Relaxed crystal structures

Si3N4 (Imma), relaxed in r2SCAN:
{"group": "Imma", "cell": {"a": 5.465, "b": 11.027, "c": 7.714}, "sites": [["Si", "4a", 0, 0, 0], ["Si", "4e", 0, 0.25, 0.9765], ["Si", "8g", 0.25, 0.1236, 0.25], ["Si", "8h", 0, 0.1215, 0.6224], ["N", "4e", 0, 0.25, 0.2287], ["N", "4e", 0, 0.25, 0.745], ["N", "8h", 0, 0.0094, 0.2437], ["N", "16j", 0.235, 0.1243, 0.0084]]}

Si3N4 (P-3m1), relaxed in r2SCAN:
{"group": "P-3m1", "cell": {"a": 2.858, "c": 9.621}, "sites": [["Si", "1a", 0, 0, 0], ["Si", "2d", "1/3", "2/3", 0.2822], ["N", "2d", "1/3", "2/3", 0.1007], ["N", "2d", "1/3", "2/3", 0.6646]]}

Si3N4 (Pnma), relaxed in r2SCAN:
{"group": "Pnma", "cell": {"a": 9.451, "b": 5.535, "c": 4.54}, "sites": [["Si", "4a", 0, 0, 0], ["Si", "4c", 0.2743, 0.25, 0.9897], ["Si", "4c", 0.0932, 0.25, 0.439], ["N", "4c", 0.0915, 0.25, 0.8113], ["N", "4c", 0.4291, 0.25, 0.2425], ["N", "8d", 0.1629, 0.0048, 0.2566]]}
